Relaxed structures: Fm-3m Cu(110) on P4/mmm MnPd(110)

5 cells of Cu(110) on 3 of MnPd(110), with [001] along [001]; the film is strained by +0.8% and −4.5% in the plane and +1.0% along its normal. The learned potential PET-MAD placed the film on the substrate, for up to three pairs of terminations. DFT then relaxed up to 6 Å on each side of the interface, with the rest of the substrate held and the rest of the film rigid, and the same atoms of each slab alone.

The interface (Cu50Mn18Pd18), relaxed in r2SCAN+rVV10:
86
Lattice="3.5995 0 0 0 12.0559 0 0 0 38.4" pbc="T T F"
Pd 1.8 0 7.532
Mn 0 2.009 7.532
Pd 1.8 4.019 7.532
Mn 0 6.028 7.532
Pd 1.8 8.037 7.532
Mn 0 10.047 7.532
Mn 0 0 9.541
Pd 1.8 2.009 9.541
Mn 0 4.019 9.541
Pd 1.8 6.028 9.541
Mn 0 8.037 9.541
Pd 1.8 10.047 9.541
Pd 1.8 0 11.55
Mn 0 2.009 11.55
Pd 1.8 4.019 11.55
Mn 0 6.028 11.55
Pd 1.8 8.037 11.55
Mn 0 10.047 11.55
Pd 1.799 2.012 13.531
Mn 3.599 4.024 13.562
Pd 1.799 6.037 13.556
Mn 3.599 8.036 13.598
Pd 1.8 10.033 13.55
Mn 3.599 12.052 13.552
Pd 1.799 -0.001 15.52
Mn 3.599 2.009 15.528
Pd 1.799 4.013 15.544
Mn 3.599 6.029 15.588
Pd 1.799 8.037 15.617
Mn 3.599 10.042 15.577
Pd 1.798 1.988 17.408
Pd 1.797 5.972 17.475
Pd 1.798 10.113 17.465
Mn 3.595 0.025 17.729
Mn 3.595 3.972 17.775
Mn 3.594 8.045 17.947
Cu 1.791 11.731 19.544
Cu 1.79 4.471 19.579
Cu 1.787 6.921 19.721
Cu 1.787 9.274 19.739
Cu 1.786 2.081 19.799
Cu 3.587 5.681 20.827
Cu 3.587 10.518 20.823
Cu 3.587 0.852 20.871
Cu 3.587 3.288 20.888
Cu 3.586 8.097 20.934
Cu 1.787 4.48 22.125
Cu 1.787 11.712 22.11
Cu 1.787 2.067 22.22
Cu 1.786 6.888 22.186
Cu 1.786 9.305 22.194
Cu 3.586 0.856 23.427
Cu 3.586 3.275 23.434
Cu 3.586 5.679 23.405
Cu 3.586 10.51 23.404
Cu 3.586 8.094 23.454
Cu 1.786 2.064 24.713
Cu 1.786 4.478 24.683
Cu 1.786 6.884 24.702
Cu 1.786 9.302 24.704
Cu 1.786 11.708 24.679
Cu 3.586 0.859 25.975
Cu 3.586 3.27 25.975
Cu 3.586 5.681 25.975
Cu 3.586 8.093 25.975
Cu 3.586 10.504 25.975
Cu 1.786 2.065 27.223
Cu 1.786 4.476 27.223
Cu 1.786 6.887 27.223
Cu 1.786 9.298 27.223
Cu 1.786 11.709 27.223
Cu 3.586 0.861 28.47
Cu 3.586 3.272 28.47
Cu 3.586 5.683 28.47
Cu 3.586 8.094 28.47
Cu 3.586 10.506 28.47
Cu 1.784 2.062 29.769
Cu 1.784 4.474 29.769
Cu 1.784 6.885 29.769
Cu 1.784 9.296 29.769
Cu 1.784 11.707 29.769
Cu 3.583 0.855 30.923
Cu 3.583 3.267 30.923
Cu 3.583 5.678 30.923
Cu 3.583 8.089 30.923
Cu 3.583 10.5 30.923

The strained slab of Fm-3m Cu(110) alone (Cu50), relaxed in r2SCAN+rVV10:
50
Lattice="3.5995 0 0 0 12.0559 0 0 0 25.6" pbc="T T F"
Cu 1.784 2.06 7.152
Cu 1.784 4.471 7.151
Cu 1.784 6.882 7.151
Cu 1.784 9.294 7.151
Cu 1.784 11.705 7.151
Cu 3.583 0.855 8.304
Cu 3.583 3.266 8.303
Cu 3.584 5.677 8.302
Cu 3.584 8.088 8.303
Cu 3.584 10.499 8.303
Cu 1.784 2.06 9.632
Cu 1.784 4.472 9.63
Cu 1.784 6.883 9.63
Cu 1.784 9.294 9.63
Cu 1.784 11.705 9.63
Cu 3.584 0.855 10.882
Cu 3.584 3.266 10.882
Cu 3.584 5.677 10.881
Cu 3.584 8.088 10.882
Cu 3.584 10.499 10.881
Cu 1.784 2.06 12.158
Cu 1.784 4.471 12.158
Cu 1.784 6.882 12.158
Cu 1.784 9.294 12.158
Cu 1.784 11.705 12.158
Cu 3.584 0.855 13.431
Cu 3.584 3.266 13.431
Cu 3.584 5.677 13.431
Cu 3.584 8.088 13.431
Cu 3.584 10.499 13.431
Cu 1.784 2.06 14.679
Cu 1.784 4.471 14.679
Cu 1.784 6.882 14.679
Cu 1.784 9.294 14.679
Cu 1.784 11.705 14.679
Cu 3.583 0.856 15.926
Cu 3.583 3.268 15.926
Cu 3.583 5.679 15.926
Cu 3.583 8.09 15.926
Cu 3.583 10.501 15.926
Cu 1.782 2.058 17.225
Cu 1.782 4.469 17.225
Cu 1.782 6.88 17.225
Cu 1.782 9.291 17.225
Cu 1.782 11.703 17.225
Cu 3.581 0.851 18.379
Cu 3.581 3.262 18.379
Cu 3.581 5.673 18.379
Cu 3.581 8.084 18.379
Cu 3.581 10.496 18.379
